Relaxed structures from a DFT study of an O vacancy in amorphous In-Ga-Zn oxide (In:Ga:Zn = 10:1:1)

They can include metastable forms and reference structures, such as a clean host or a free molecule. Learned potentials proposed many of the starting structures, and made any amorphous part.

A periodic cell (Ga6In60O104Zn6, charge +2), relaxed in r2SCAN:
176
Lattice="13.3499 0 0 0 13.3499 0 0 0 13.3499" pbc="T T T"
O 3.622 3.433 0.136
O 7.309 3.645 0.055
O 11.094 8.347 0.067
In 10.368 12.799 0.244
O 11.557 11.003 0.302
O 9.456 5.813 0.461
Zn 0.608 0.518 0.606
In 7.629 1.517 0.613
O 0.28 3.687 0.59
O 6.178 9.738 0.773
In 4.095 1.377 0.928
In 11.925 2.511 0.982
O 0.751 9.205 0.983
O 3.958 12.541 1.09
O 1.399 12.163 1.185
O 5.82 5.571 1.306
In 12.731 7.529 1.393
O 3.687 7.625 1.391
Zn 13.241 10.977 1.426
In 2.026 3.844 1.548
In 10.376 9.536 1.674
O 8.671 10.54 1.707
In 5.726 11.684 1.737
O 7.215 13.167 1.843
O 5.428 2.408 2.228
Ga 9.692 6.183 2.229
O 10.212 13.175 2.244
O 13.188 1.318 2.307
In 6.973 4.202 2.311
In 2.213 8.629 2.403
O 2.728 2.04 2.508
O 10.946 3.392 2.538
O 9.137 7.919 2.542
In 7.332 9.058 2.547
O 7.997 2.356 2.618
O 11.506 6.231 2.668
O 3.174 4.97 2.901
In 4.754 6.459 2.898
O 11.959 9.033 2.892
O 0.752 7.248 3.024
In 2.776 12.3 2.978
O 12.773 11.77 3.17
In 8.663 12.081 3.155
O 8.617 5.181 3.359
In 11.844 0.223 3.522
In 6.44 1.034 3.524
O 0.772 3.933 3.493
O 2.928 10.247 3.504
O 6.692 10.816 3.458
O 4.867 12.823 3.545
O 6.405 7.526 3.559
In 4.138 3.2 3.755
In 12.16 4.524 3.846
In 9.573 2.702 3.926
In 1.221 1.869 4.008
O 5.687 4.66 4.054
O 3.276 7.562 4.125
In 1.742 5.837 4.247
Zn 12.29 7.464 4.171
In 11.914 10.474 4.493
O 9.905 10.94 4.489
In 8.028 6.812 4.746
O 2.027 13.286 4.659
O 10.329 0.93 4.763
O 7.655 13.113 4.764
Ga 3.518 9.161 4.963
O 5.434 2.029 5.1
O 13.011 1.166 5.24
O 13.035 5.955 5.164
In 5.916 11.818 5.187
O 2.792 2.605 5.362
O 11.027 3.652 5.385
O 7.983 8.752 5.529
O 8.291 2.98 5.571
O 9.958 6.454 5.703
O 11.999 8.642 5.743
O 4.843 10.074 5.834
In 6.4 3.737 5.867
O 13.123 11.14 6.045
Zn 3.97 1.064 6.055
O 2.247 5.508 6.195
In 9.034 0.48 6.316
In 9.111 10.398 6.331
In 0.705 12.938 6.319
O 7.379 5.57 6.405
O 2.395 9.429 6.437
In 9.434 4.503 6.519
O 4.551 12.689 6.516
In 11.888 2.163 6.782
O 4.842 7.567 6.831
Ga 10.774 7.644 6.828
In 6.403 8.951 6.847
In 0.341 9.323 6.889
O 7.124 10.976 6.938
In 2.965 3.779 7.109
In 0.321 5.663 7.143
O 9.995 12.075 7.275
O 5.028 4.231 7.437
In 3.57 11.071 7.41
O 9.985 1.979 7.57
O 13.198 3.648 7.562
O 7.514 0.483 7.69
O 9.9 8.995 7.724
O 12.745 0.425 7.863
In 5.935 6.101 7.917
O 1.055 7.52 7.916
O 3.785 1.879 7.96
O 11.896 6.748 8.018
O 1.926 12.322 8.016
In 3.115 7.883 8.067
O 9.507 4.924 8.496
O 7.116 8.144 8.71
In 6.74 12.208 8.655
O 7.223 3.103 8.83
O 2.137 4.724 8.774
O 13.037 9.827 8.758
In 11.306 12.069 8.863
O 2.979 9.781 9.121
O 4.722 11.898 9.12
In 3.22 0.206 9.244
In 8.602 1.528 9.181
In 5.232 2.87 9.225
O 4.369 6.801 9.341
Ga 0.031 0.719 9.622
In 0.534 3.625 9.57
In 8.934 9.192 9.573
In 10.868 5.871 9.671
Ga 8.232 4.43 9.759
O 6.761 5.53 9.825
In 13.219 7.834 9.752
O 1.67 1.557 9.89
In 1.1 10.934 9.864
O 7.713 10.872 9.992
O 10.178 0.255 10.078
O 12.447 2.211 10.163
O 12.937 12.39 10.197
O 12.754 5.398 10.31
O 10.429 10.68 10.296
O 7.267 0.233 10.382
In 3.071 5.628 10.529
In 6.204 7.394 10.545
O 4.491 1.219 10.594
O 11.06 7.841 10.614
O 9.12 2.981 10.733
O 1.748 7.271 10.703
In 4.162 10.607 10.804
Zn 8.947 12.269 10.771
O 4.398 3.93 10.885
O 2.543 12.039 10.98
O 9.288 5.573 11.093
O 0.173 9.502 11.303
In 10.887 1.784 11.43
O 1.609 4.144 11.395
O 5.615 9.179 11.376
Ga 5.815 0.207 11.501
O 8.233 8.513 11.54
In 2.867 2.462 11.624
In 11.557 9.865 11.833
O 5.533 11.815 12.017
O 4.881 6.53 12.08
In 7.212 10.435 12.199
In 13.169 4.879 12.322
In 9.685 7.249 12.304
In 1.513 8.385 12.471
O 3.152 9.672 12.532
O 11.311 3.657 12.588
In 9.226 4.051 12.649
O 8.76 11.844 12.614
In 5.321 4.597 12.874
O 2.328 0.979 13.017
O 5.812 1.223 13.014
Zn 2.638 12.204 12.953
O 12.112 0.757 13.078
O 9.539 1.499 13.163
O 0.362 6.676 13.168
In 4.729 8.403 13.184

A periodic cell (Ga6In60O104Zn6, charge +2), relaxed in HSE06:
176
Lattice="13.3499 0 0 0 13.3499 0 0 0 13.3499" pbc="T T T"
O 11.105 8.369 0.042
O 3.626 3.444 0.13
O 7.332 3.656 0.061
O 11.561 11.015 0.29
In 10.342 12.785 0.272
O 9.476 5.85 0.423
Zn 0.596 0.516 0.624
In 7.624 1.54 0.633
O 0.295 3.693 0.585
O 6.197 9.771 0.764
In 4.101 1.392 0.937
In 11.948 2.525 1.008
O 0.767 9.186 0.982
O 3.969 12.556 1.11
O 1.404 12.166 1.188
O 5.784 5.505 1.357
In 12.734 7.531 1.392
O 3.733 7.652 1.406
Zn 13.249 10.969 1.424
In 2.031 3.838 1.556
In 10.386 9.545 1.641
In 5.743 11.709 1.744
O 8.706 10.568 1.757
O 7.221 13.185 1.86
Ga 9.684 6.217 2.196
O 13.196 1.323 2.325
O 5.429 2.393 2.25
In 6.98 4.203 2.348
O 10.204 13.197 2.262
In 2.228 8.61 2.393
O 2.735 2.059 2.511
O 9.135 7.952 2.478
In 7.34 9.082 2.527
O 7.996 2.37 2.646
O 10.952 3.35 2.574
O 11.499 6.225 2.65
O 3.165 4.967 2.907
In 4.751 6.464 2.907
O 11.945 9.03 2.884
O 0.758 7.246 3.017
In 2.788 12.285 2.981
O 12.709 11.763 3.15
In 8.678 12.094 3.181
O 8.6 5.245 3.334
O 6.687 10.82 3.448
In 11.847 0.232 3.521
In 6.441 1.027 3.538
O 0.758 3.922 3.493
O 6.415 7.54 3.516
O 2.908 10.234 3.497
O 4.874 12.818 3.558
In 4.144 3.203 3.757
In 12.151 4.52 3.846
In 1.23 1.862 4.012
In 9.577 2.668 3.96
O 5.672 4.666 4.07
O 3.274 7.562 4.134
In 1.727 5.825 4.231
Zn 12.285 7.46 4.161
In 11.902 10.469 4.489
O 9.906 10.957 4.536
O 1.971 13.258 4.615
In 7.998 6.835 4.737
O 10.332 0.909 4.784
O 7.659 13.109 4.774
Ga 3.503 9.169 4.963
O 5.47 2.056 5.104
O 13.012 1.172 5.244
O 13.026 5.948 5.154
In 5.924 11.799 5.18
O 2.821 2.57 5.358
O 11.018 3.661 5.388
O 7.949 8.753 5.537
O 8.307 3.079 5.57
O 9.945 6.505 5.692
O 12.015 8.641 5.742
O 4.837 10.072 5.833
In 6.408 3.774 5.867
O 13.155 11.12 6.005
Zn 4.053 1.08 6.093
O 2.216 5.435 6.159
In 9.066 0.394 6.342
In 9.096 10.369 6.339
In 0.69 12.929 6.31
O 7.35 5.623 6.402
O 2.404 9.451 6.448
In 9.441 4.586 6.479
O 4.574 12.677 6.506
In 11.868 2.155 6.774
Ga 10.795 7.655 6.833
O 4.823 7.59 6.886
In 6.386 8.961 6.858
In 0.361 9.317 6.868
O 7.121 10.974 6.942
In 2.983 3.757 7.086
In 0.326 5.637 7.128
O 10 12.023 7.296
O 5.028 4.236 7.437
In 3.569 11.092 7.407
O 9.997 1.874 7.573
O 13.118 3.656 7.578
O 7.539 0.463 7.701
O 9.88 8.974 7.726
O 12.749 0.424 7.855
In 5.9 6.112 7.921
O 1.078 7.494 7.887
O 3.81 1.886 7.981
O 11.91 6.742 8.012
O 1.941 12.348 8
In 3.113 7.921 8.11
O 9.537 4.886 8.471
In 6.721 12.22 8.65
O 2.082 4.651 8.73
O 7.093 8.2 8.719
O 13.109 9.79 8.745
O 7.205 3.092 8.873
In 11.253 12.106 8.908
O 2.993 9.806 9.124
O 4.711 11.921 9.12
In 8.601 1.537 9.178
In 5.222 2.891 9.248
In 3.221 0.216 9.252
O 4.328 6.787 9.38
Ga 0.033 0.692 9.611
In 0.477 3.576 9.562
In 8.899 9.241 9.552
Ga 8.241 4.437 9.728
In 10.882 5.851 9.65
In 13.213 7.852 9.722
O 6.793 5.568 9.761
O 1.664 1.535 9.891
In 1.107 10.929 9.87
O 7.711 10.914 9.982
O 10.154 0.254 10.107
O 12.444 2.15 10.21
O 12.932 12.363 10.169
O 12.709 5.28 10.326
O 10.444 10.646 10.283
O 7.246 0.256 10.384
In 2.977 5.574 10.432
In 6.24 7.405 10.547
O 4.474 1.244 10.612
O 11.153 7.784 10.619
O 9.135 2.998 10.726
O 1.687 7.225 10.69
In 4.165 10.61 10.812
Zn 8.889 12.32 10.813
O 4.374 3.969 10.881
O 2.542 12.023 10.992
O 9.292 5.591 11.06
O 0.181 9.52 11.305
O 1.589 4.119 11.367
O 5.635 9.203 11.359
Ga 5.804 0.227 11.51
In 10.868 1.778 11.466
O 8.267 8.519 11.497
In 2.861 2.472 11.633
In 11.572 9.884 11.828
O 5.527 11.831 12.003
O 5.113 6.573 12.153
In 7.202 10.44 12.178
In 13.165 4.87 12.322
In 9.721 7.267 12.259
In 1.492 8.364 12.452
O 3.164 9.575 12.481
O 11.278 3.636 12.636
In 9.215 4.098 12.62
O 8.784 11.76 12.618
In 5.327 4.617 12.894
O 2.334 1.001 13.031
O 5.814 1.224 13.033
Zn 2.64 12.262 12.958
O 12.089 0.772 13.123
O 9.477 1.384 13.108
O 0.349 6.665 13.172
In 4.769 8.409 13.184

A periodic cell (Ga6In60O104Zn6, charge +2), relaxed in r2SCAN:
176
Lattice="13.3499 0 0 0 13.3499 0 0 0 13.3499" pbc="T T T"
O 7.393 3.563 0.103
O 3.69 3.607 0.181
O 10.966 8.28 0.155
O 9.563 5.727 0.365
In 10.304 12.717 0.363
Zn 0.666 0.477 0.462
O 11.518 10.95 0.454
In 7.646 1.436 0.617
O 0.296 3.827 0.655
O 6.183 9.803 0.667
In 4.054 1.445 0.913
O 0.692 9.066 0.887
In 12.057 2.476 1.021
O 1.343 12.11 1.043
O 3.924 12.571 1.034
In 12.736 7.366 1.232
O 5.946 5.542 1.459
Zn 13.283 10.864 1.477
In 2.067 4.175 1.568
O 4.222 8.004 1.722
In 5.672 11.664 1.704
In 10.384 9.424 1.78
O 8.685 10.439 1.75
O 7.226 13.08 1.85
Ga 9.667 6.088 2.122
O 1.134 6.562 2.146
O 5.472 2.406 2.23
In 2.265 8.432 2.153
O 13.259 1.227 2.277
In 7.039 4.085 2.348
In 7.205 8.998 2.385
O 10.179 13.17 2.387
O 2.767 2.224 2.461
O 11.009 3.289 2.559
O 11.462 6.209 2.599
O 8.973 7.766 2.649
O 8.063 2.256 2.661
In 2.682 12.322 2.825
In 4.864 6.442 2.975
O 11.938 8.87 3.018
O 3.293 5.054 3.059
O 2.564 10.289 3.161
O 12.717 11.669 3.179
In 8.611 11.966 3.194
O 8.697 5.093 3.362
In 6.441 1.002 3.489
O 0.822 3.944 3.501
O 6.608 10.693 3.488
O 4.85 12.825 3.47
In 11.911 0.182 3.555
In 12.226 4.549 3.738
In 4.182 3.22 3.768
In 1.295 1.891 3.929
O 6.314 7.674 3.862
In 9.636 2.656 3.956
O 5.776 4.654 4.096
In 1.679 5.957 4.181
O 2.774 7.81 4.195
Zn 11.667 7.398 4.356
In 11.78 10.451 4.535
O 2 13.267 4.519
O 9.751 10.868 4.597
In 8.206 6.8 4.688
Ga 2.841 9.543 4.83
O 7.636 13.097 4.751
O 10.475 0.978 5.022
O 13.024 6.137 4.971
O 5.514 2.036 5.093
In 5.803 11.88 5.136
O 13.106 1.18 5.161
O 11.083 3.731 5.309
O 2.863 2.558 5.375
O 4.441 10.194 5.55
O 8.398 2.896 5.653
O 10.147 6.544 5.693
O 8.001 8.598 5.72
In 6.002 8.88 5.719
In 6.514 3.719 5.848
O 11.817 8.742 5.873
Zn 4.044 1.143 6.109
O 2.084 5.307 6.092
O 1.891 10.422 6.134
O 12.636 11.401 6.153
In 0.747 12.831 6.215
In 8.959 0.395 6.299
O 7.483 5.56 6.328
In 9.518 4.524 6.525
In 8.935 10.348 6.465
O 4.58 12.776 6.536
In 11.885 2.138 6.581
O 6.912 10.961 6.799
O 4.725 7.792 6.929
In 0.299 5.906 7.013
In 0.143 9.542 6.985
In 3.052 3.815 7.08
Ga 10.763 7.661 7.078
O 1.298 7.808 7.195
O 5.13 4.292 7.404
In 3.491 11.203 7.382
O 9.763 12.074 7.426
O 7.548 0.704 7.733
O 12.904 3.892 7.706
In 5.779 6.244 7.701
O 12.712 0.533 7.778
O 10.174 2.557 7.789
O 9.745 8.958 7.868
O 3.919 1.998 8.001
O 1.928 12.582 8.016
O 12.139 6.972 8.083
O 9.76 5.268 8.446
In 2.945 7.891 8.415
In 6.788 12.253 8.563
O 12.833 10.398 8.708
O 2.352 4.821 8.779
In 11.426 12.088 8.777
O 7.303 6.617 9.033
O 2.909 9.918 9.039
O 4.754 12.018 9.085
O 7.293 3.517 9.198
In 11.152 3.891 9.219
In 3.255 0.323 9.278
In 8.607 1.734 9.258
In 5.264 3.032 9.304
Ga 0.083 0.872 9.47
In 0.765 3.729 9.506
Ga 8.268 5.096 9.513
O 4.468 6.84 9.474
O 1.701 1.743 9.807
In 9.329 9.399 9.811
O 7.799 10.919 9.9
In 1 11.101 9.943
O 10.165 0.329 9.955
O 12.476 2.359 10.127
O 1.538 7.342 10.132
In 12.765 7.307 10.097
O 12.512 5.156 10.277
O 12.946 12.683 10.271
O 7.274 0.358 10.359
O 10.578 10.932 10.496
O 4.51 1.38 10.628
O 9.666 3.047 10.592
In 6.391 7.46 10.633
In 3.038 5.782 10.716
O 10.916 8.107 10.75
In 4.159 10.704 10.714
Zn 8.986 12.376 10.782
O 2.557 12.143 10.94
O 4.505 4.134 10.961
O 8.683 5.579 11.222
O 5.549 9.227 11.249
O 0.185 9.599 11.27
O 1.602 4.238 11.402
Ga 5.818 0.285 11.483
In 11.027 1.556 11.488
O 8.221 8.588 11.473
In 2.933 2.624 11.69
O 5.533 11.882 11.933
In 11.625 9.866 11.986
In 7.163 10.482 12.125
In 9.634 7.186 12.212
In 1.538 8.345 12.231
In 13.051 4.779 12.293
O 5.849 6.627 12.373
In 9.225 3.981 12.514
O 13.186 6.842 12.541
O 3.053 6.941 12.495
O 3.122 9.851 12.515
O 8.71 11.852 12.608
O 11.312 3.514 12.665
O 2.324 1.147 13.008
O 5.804 1.221 13.047
In 5.475 4.668 12.954
Zn 2.687 11.834 12.964
O 12.115 0.678 13.131
O 9.489 1.314 13.065
In 4.647 8.297 13.067

A periodic cell (Ga6In60O104Zn6, charge +2), relaxed in HSE06:
176
Lattice="13.3499 0 0 0 13.3499 0 0 0 13.3499" pbc="T T T"
O 7.4 3.568 0.098
O 10.974 8.285 0.141
O 3.694 3.589 0.175
O 9.567 5.749 0.341
O 11.508 10.956 0.44
In 10.291 12.714 0.37
Zn 0.673 0.481 0.478
In 7.647 1.456 0.635
O 0.299 3.813 0.655
O 6.198 9.826 0.673
In 4.07 1.432 0.908
O 0.679 9.063 0.9
In 12.048 2.479 1.034
O 1.357 12.114 1.063
O 3.939 12.562 1.055
In 12.735 7.36 1.238
O 5.92 5.511 1.44
Zn 13.277 10.883 1.476
In 2.071 4.087 1.572
O 4.171 7.993 1.679
In 10.403 9.434 1.749
In 5.695 11.682 1.719
O 8.724 10.462 1.795
O 7.229 13.103 1.86
Ga 9.66 6.124 2.094
O 5.466 2.393 2.234
O 1.098 6.619 2.208
In 2.241 8.441 2.174
O 13.261 1.239 2.281
In 7.03 4.092 2.348
In 7.228 9.025 2.376
O 10.173 13.199 2.382
O 2.776 2.201 2.471
O 11.015 3.241 2.604
O 11.452 6.203 2.587
O 8.972 7.798 2.607
O 8.054 2.279 2.682
In 2.706 12.308 2.842
In 4.832 6.439 2.92
O 3.271 5.036 3.025
O 11.887 8.89 3.055
O 2.55 10.282 3.191
O 12.62 11.673 3.154
In 8.622 11.991 3.193
O 8.663 5.148 3.315
In 11.908 0.205 3.541
In 6.44 1.012 3.504
O 0.809 3.932 3.496
O 6.62 10.705 3.468
O 4.869 12.825 3.486
In 12.217 4.545 3.737
In 4.183 3.218 3.763
O 6.296 7.666 3.794
In 1.298 1.89 3.94
In 9.624 2.639 3.995
O 5.743 4.672 4.065
In 1.679 5.944 4.171
O 2.822 7.784 4.191
Zn 11.67 7.406 4.364
O 1.953 13.258 4.492
In 11.745 10.47 4.552
In 8.185 6.798 4.658
O 9.748 11.014 4.705
O 7.642 13.104 4.737
Ga 2.888 9.512 4.836
O 10.461 0.968 5.046
O 13.019 6.132 4.963
O 5.545 2.083 5.093
In 5.84 11.864 5.138
O 13.091 1.203 5.159
O 11.095 3.738 5.32
O 2.886 2.556 5.376
O 4.493 10.193 5.516
O 8.393 3.072 5.619
O 7.969 8.631 5.613
In 5.967 8.807 5.642
O 10.119 6.557 5.685
In 6.5 3.802 5.825
O 11.793 8.761 5.906
Zn 4.121 1.171 6.144
O 2.058 5.282 6.079
O 12.753 11.367 6.092
O 1.978 10.311 6.196
In 0.739 12.889 6.228
In 9.054 0.121 6.278
O 7.411 5.659 6.317
In 9.533 4.57 6.519
In 8.92 10.272 6.494
O 4.602 12.767 6.507
In 11.875 2.152 6.589
O 6.97 11.015 6.812
O 4.711 7.812 6.925
In 0.282 5.882 6.994
In 0.165 9.546 6.975
In 3.053 3.819 7.075
Ga 10.756 7.649 7.081
O 1.251 7.777 7.245
O 5.12 4.31 7.405
In 3.508 11.224 7.375
O 9.87 11.933 7.471
O 7.699 0.615 7.705
O 12.909 3.893 7.724
In 5.733 6.265 7.712
O 12.725 0.551 7.77
O 10.201 2.577 7.806
O 9.657 8.863 7.891
O 3.932 2.009 8.016
O 1.967 12.62 7.971
O 12.102 6.907 8.07
O 9.728 5.246 8.45
In 2.909 7.929 8.422
In 6.799 12.256 8.575
O 12.881 10.403 8.703
O 2.347 4.788 8.783
In 11.454 12.056 8.855
O 2.923 9.939 9.048
O 7.231 6.558 9.072
O 4.762 12.033 9.071
In 8.645 1.724 9.217
O 7.284 3.476 9.21
In 11.143 3.888 9.224
In 3.254 0.332 9.286
In 5.256 3.048 9.314
Ga 0.076 0.883 9.466
In 0.758 3.717 9.511
Ga 8.243 5.064 9.518
O 4.412 6.869 9.462
O 1.696 1.742 9.806
In 9.335 9.41 9.822
O 7.812 10.92 9.907
O 10.18 0.319 9.983
In 1.024 11.097 9.962
O 12.469 2.355 10.14
In 12.739 7.245 10.06
O 1.48 7.349 10.138
O 7.264 0.367 10.32
O 12.496 5.13 10.298
O 12.979 12.682 10.258
O 10.597 10.903 10.516
O 4.504 1.394 10.634
O 9.664 3.038 10.596
In 6.386 7.465 10.65
In 3.012 5.787 10.696
O 10.948 8.101 10.747
In 4.172 10.719 10.705
Zn 8.969 12.39 10.795
O 2.575 12.15 10.929
O 4.495 4.149 10.96
O 8.7 5.575 11.208
O 5.553 9.232 11.251
O 0.221 9.684 11.342
O 1.596 4.232 11.398
Ga 5.827 0.299 11.47
In 11.014 1.569 11.507
O 8.23 8.576 11.456
In 2.93 2.629 11.694
O 5.548 11.89 11.899
In 11.648 9.854 11.993
In 7.157 10.485 12.12
In 9.648 7.186 12.187
In 1.513 8.344 12.229
In 13.053 4.769 12.305
O 5.811 6.632 12.367
O 3.031 6.961 12.449
In 9.22 3.998 12.505
O 3.124 9.852 12.493
O 13.184 6.817 12.576
O 8.718 11.818 12.609
O 11.298 3.519 12.69
In 5.461 4.67 12.944
O 2.335 1.167 13.022
O 5.821 1.207 13.049
In 4.616 8.305 13.046
Zn 2.697 11.806 12.981
O 12.104 0.697 13.143
O 9.466 1.279 13.058

A periodic cell (Ga6In60O104Zn6), relaxed in r2SCAN:
176
Lattice="13.3499 0 0 0 13.3499 0 0 0 13.3499" pbc="T T T"
O 3.609 3.517 0.143
O 7.356 3.64 0.118
O 10.923 8.623 0.085
O 11.784 11.274 0.25
In 10.426 12.868 0.345
O 9.46 5.884 0.406
Zn 0.6 0.52 0.612
In 7.611 1.5 0.609
O 0.367 4.089 0.691
O 6.345 9.787 0.708
In 4.026 1.459 0.904
In 2.21 5.024 0.966
O 0.762 9.181 1.007
O 4.012 12.592 1.047
In 12.184 2.704 1.07
O 1.446 12.226 1.217
In 12.669 7.594 1.409
Zn 13.338 10.98 1.44
O 5.66 5.434 1.482
In 5.752 11.652 1.625
In 10.075 9.739 1.713
O 4.37 8.044 1.78
O 7.284 13.09 1.797
O 5.46 2.354 2.211
Ga 9.523 6.283 2.168
O 1.198 6.724 2.176
In 2.395 8.6 2.206
O 13.231 1.332 2.332
In 6.928 4.133 2.396
O 8.842 8.01 2.352
O 10.182 13.327 2.353
In 6.87 8.776 2.498
O 8 2.303 2.621
O 10.942 3.377 2.552
O 11.351 6.273 2.596
O 2.866 1.502 2.692
O 3.141 4.881 2.887
O 11.78 8.954 2.896
In 2.841 12.481 2.99
In 4.704 6.351 3.136
In 8.723 11.919 3.087
O 12.777 11.768 3.16
O 8.546 5.232 3.337
O 6.867 10.688 3.325
O 2.847 10.31 3.385
In 6.457 0.938 3.514
O 4.978 12.655 3.509
In 11.89 0.231 3.564
In 4.062 3.081 3.665
O 0.587 3.923 3.71
In 9.594 2.579 3.895
In 12.026 4.623 3.87
O 6.312 7.397 3.892
In 1.232 1.954 3.963
O 5.6 4.537 4.147
In 1.611 5.797 4.114
O 3.032 7.606 4.123
Zn 11.56 7.465 4.247
In 11.895 10.471 4.453
O 9.902 10.98 4.607
O 7.706 12.996 4.715
In 8.04 6.719 4.905
Ga 3.342 9.272 4.883
O 2.194 13.283 4.878
O 10.463 0.971 4.952
O 12.98 6.224 4.959
O 5.364 1.882 5.055
In 5.959 11.682 5.145
O 13.084 1.154 5.214
O 2.779 2.632 5.338
O 10.884 3.709 5.394
O 8.16 2.709 5.492
O 10.096 6.704 5.47
O 7.974 8.666 5.688
O 4.846 9.95 5.706
O 11.969 8.754 5.774
In 6.29 3.575 5.899
Zn 3.842 0.913 5.956
O 2.111 5.444 6.095
O 12.985 11.262 6.062
In 8.974 0.44 6.311
O 2.314 9.716 6.345
In 9.056 10.398 6.388
In 0.735 12.949 6.355
O 7.407 5.365 6.454
O 4.646 12.606 6.526
In 11.871 2.139 6.685
In 9.268 4.024 6.712
Ga 10.754 7.738 6.836
In 0.328 9.447 6.839
In 6.311 8.886 6.883
In 0.226 5.759 6.974
O 7.059 10.92 6.967
In 2.888 3.776 7.08
O 4.704 7.555 7.089
O 4.965 4.216 7.443
In 3.581 11.06 7.42
O 9.912 12.097 7.364
O 13.112 3.723 7.478
O 9.931 2.085 7.583
O 7.512 0.446 7.737
O 0.996 7.615 7.762
O 9.946 9.072 7.767
O 12.728 0.478 7.854
O 3.772 1.848 7.917
In 5.865 6.057 7.985
O 11.856 6.774 7.971
O 1.926 12.324 8.079
In 2.986 7.798 8.445
O 9.42 4.988 8.465
O 7.181 8.084 8.692
O 12.981 9.96 8.713
In 6.725 12.166 8.69
O 7.212 3.039 8.807
O 2.158 4.71 8.797
In 11.336 12.033 8.85
In 3.229 0.217 9.236
In 5.18 2.891 9.226
O 2.931 9.807 9.152
O 4.71 11.869 9.173
In 8.583 1.463 9.259
In 0.47 3.676 9.49
Ga 0.013 0.763 9.616
In 10.811 5.885 9.62
O 4.358 6.759 9.639
In 13.07 7.966 9.647
In 9.033 9.203 9.609
Ga 8.208 4.399 9.757
O 6.726 5.444 9.792
O 1.665 1.571 9.874
In 1.095 10.964 9.897
O 7.766 10.867 10.004
O 10.179 0.254 10.116
O 12.42 2.243 10.166
O 12.655 5.337 10.248
O 12.941 12.438 10.205
O 10.48 10.716 10.329
O 1.625 7.334 10.382
O 7.287 0.176 10.458
O 10.964 7.867 10.483
O 4.491 1.223 10.585
In 6.435 7.385 10.568
O 9.105 3.003 10.75
In 2.923 5.611 10.701
O 4.36 3.937 10.915
In 4.129 10.554 10.888
Zn 9.008 12.241 10.91
O 9.266 5.617 11.078
O 2.551 12.005 11.057
O 0.157 9.518 11.281
O 1.466 4.116 11.396
O 5.58 9.129 11.354
Ga 5.788 0.202 11.52
In 10.903 1.783 11.491
O 8.243 8.499 11.479
In 2.819 2.502 11.614
In 11.604 10.052 11.938
O 5.54 11.804 12.043
In 7.191 10.377 12.136
In 13.004 4.928 12.273
O 5.833 6.521 12.349
In 9.751 7.328 12.282
In 1.46 8.185 12.37
O 3.136 9.439 12.549
In 9.208 4.128 12.637
O 11.272 3.647 12.667
O 8.907 11.586 12.73
O 2.876 6.444 12.834
O 13.127 6.903 12.85
In 5.399 4.573 12.91
O 2.302 1.024 12.987
O 5.785 1.27 12.999
O 9.438 1.294 13.024
Zn 2.652 12.289 12.982
In 4.665 8.075 13.084
O 12.151 0.931 13.152
